Relaxed structures from a DFT study of 3-hexyne adsorbed on TiN(111), with a full layer of O in the places of the next N

They can include metastable forms and reference structures, such as a clean host or a free molecule. Learned potentials proposed many of the starting structures, and made any amorphous part.

A slab (C6H10N57O38Ti76), relaxed in vdW-DF2 with the first 76 atoms held:
187
Lattice="13.3432 0 0 -6.6716 11.5556 0 0 0 33.8184" pbc="T T F"
O 1.756 0.203 5.124
O 7.023 0.811 5.124
O 12.289 1.419 5.124
O 4.214 2.027 5.124
O 9.48 2.636 5.124
O 1.405 3.243 5.124
O 6.671 3.852 5.124
O -1.405 4.46 5.124
O 3.862 5.069 5.124
O 9.13 5.676 5.124
O 1.054 6.285 5.124
O 6.321 6.893 5.124
O -1.756 7.5 5.124
O 3.511 8.109 5.124
O -4.564 8.717 5.124
O 0.702 9.326 5.124
O 5.97 9.933 5.124
O -2.107 10.542 5.124
O 3.16 11.15 5.124
Ti 3.511 0.406 6.098
Ti 8.778 1.014 6.098
Ti 0.702 1.622 6.098
Ti 5.97 2.23 6.098
Ti 11.236 2.838 6.098
Ti 3.16 3.446 6.098
Ti 8.427 4.055 6.098
Ti 0.351 4.663 6.098
Ti 5.618 5.271 6.098
Ti -2.457 5.879 6.098
Ti 2.809 6.487 6.098
Ti 8.076 7.096 6.098
Ti 0 7.703 6.098
Ti 5.267 8.312 6.098
Ti -2.809 8.92 6.098
Ti 2.458 9.529 6.098
Ti -5.618 10.136 6.098
Ti -0.352 10.745 6.098
Ti 4.916 11.353 6.098
N 0 0 7.348
N 5.268 0.609 7.348
N 10.534 1.216 7.348
N 2.458 1.824 7.348
N 7.725 2.433 7.348
N -0.352 3.041 7.348
N 4.916 3.649 7.348
N 10.183 4.257 7.348
N 2.107 4.866 7.348
N 7.373 5.473 7.348
N -0.702 6.082 7.348
N 4.564 6.69 7.348
N -3.511 7.299 7.348
N 1.756 7.906 7.348
N 7.023 8.515 7.348
N -1.054 9.123 7.348
N 4.214 9.73 7.348
N -3.862 10.339 7.348
N 1.405 10.947 7.348
Ti 1.756 0.203 8.597
Ti 7.023 0.811 8.597
Ti 12.289 1.419 8.597
Ti 4.214 2.027 8.597
Ti 9.48 2.636 8.597
Ti 1.405 3.243 8.597
Ti 6.671 3.852 8.597
Ti -1.405 4.46 8.597
Ti 3.862 5.069 8.597
Ti 9.13 5.676 8.597
Ti 1.054 6.285 8.597
Ti 6.321 6.893 8.597
Ti -1.756 7.5 8.597
Ti 3.511 8.109 8.597
Ti -4.564 8.717 8.597
Ti 0.702 9.326 8.597
Ti 5.97 9.933 8.597
Ti -2.107 10.542 8.597
Ti 3.16 11.15 8.597
N 3.502 0.408 9.848
N 8.758 1.01 9.836
N 0.702 1.622 9.843
N 5.968 2.231 9.844
N 11.243 2.839 9.849
N 3.157 3.44 9.849
N 0.353 4.653 9.847
N 5.612 5.267 9.85
N -2.457 5.875 9.846
N 2.817 6.506 9.836
N 5.268 8.313 9.844
N -2.796 8.904 9.836
N 2.467 9.531 9.85
N -5.623 10.142 9.849
N 4.923 11.36 9.847
N 8.433 4.051 9.851
N 8.076 7.103 9.851
N -0.002 7.694 9.85
N -0.357 10.752 9.851
Ti 10.483 1.215 11.049
Ti 2.128 4.911 11.049
Ti 7.373 5.474 11.044
Ti -3.835 10.294 11.047
Ti 5.23 0.625 11.083
Ti 2.401 1.817 11.149
Ti 7.708 2.429 11.091
Ti 4.901 3.634 11.1
Ti 10.199 4.254 11.101
Ti -0.695 6.043 11.085
Ti 4.572 6.706 11.092
Ti -3.498 7.285 11.09
Ti 1.748 7.918 11.087
Ti 7.014 8.533 11.097
Ti -1.042 9.124 11.082
Ti 4.247 9.755 11.085
Ti 1.399 10.935 11.087
Ti 0.02 0.054 11.151
Ti -0.316 2.996 11.152
N 1.795 0.146 12.293
N 7.006 0.811 12.35
N 12.225 1.414 12.298
N 1.43 3.304 12.298
N 6.668 3.856 12.349
N 3.852 5.079 12.348
N 9.127 5.671 12.349
N 1.07 6.282 12.349
N -1.75 7.489 12.348
N -4.549 8.721 12.346
N -2.115 10.527 12.346
N 3.153 11.163 12.348
N 4.221 2.024 12.35
N 9.477 2.618 12.351
N -1.407 4.465 12.353
N 6.325 6.892 12.35
N 3.52 8.121 12.351
N 0.703 9.325 12.354
N 5.968 9.925 12.35
Ti 3.465 0.415 13.531
Ti 11.276 2.807 13.533
Ti 3.12 3.425 13.523
Ti 0.37 4.621 13.535
Ti -5.617 10.182 13.53
Ti 4.946 11.385 13.525
Ti 8.437 4.064 13.615
Ti 5.625 5.25 13.618
Ti 8.058 7.091 13.609
Ti -0.001 7.705 13.61
Ti 2.464 9.517 13.618
Ti -0.339 10.747 13.614
Ti 8.842 1.022 13.7
Ti 5.938 2.208 13.715
Ti -2.423 5.853 13.717
Ti 2.788 6.43 13.697
Ti 5.271 8.343 13.716
Ti -2.843 8.962 13.715
O 5.268 0.611 14.566
O 10.542 1.213 14.595
O 7.715 2.422 14.561
O 4.924 3.642 14.563
O 10.178 4.268 14.556
O 2.111 4.855 14.594
O 7.372 5.472 14.561
O -0.706 6.085 14.562
O 4.563 6.699 14.563
O -3.498 7.297 14.558
O 1.767 7.897 14.561
O 7.015 8.508 14.56
O -1.071 9.119 14.559
O 4.218 9.726 14.569
O -3.866 10.339 14.583
O 1.409 10.96 14.561
O 0.01 0.004 14.704
O 2.45 1.815 14.703
O -0.354 3.045 14.719
Ti 0.697 1.629 15.255
H 3.92 1.651 16.904
H 6.54 10.078 16.905
H 11.658 0.536 17.038
H 2.359 3.666 16.989
C 0.236 1.238 17.596
C 1.205 1.992 17.591
C 12.412 0.353 17.809
C 3.72 2.183 17.834
C 2.351 2.908 17.779
C 6.105 10.403 17.85
H 4.509 2.921 17.979
H 5.199 9.822 18.025
H 3.747 1.47 18.659
H 2.168 3.447 18.716
H 6.815 10.198 18.653
H 11.959 0.66 18.759
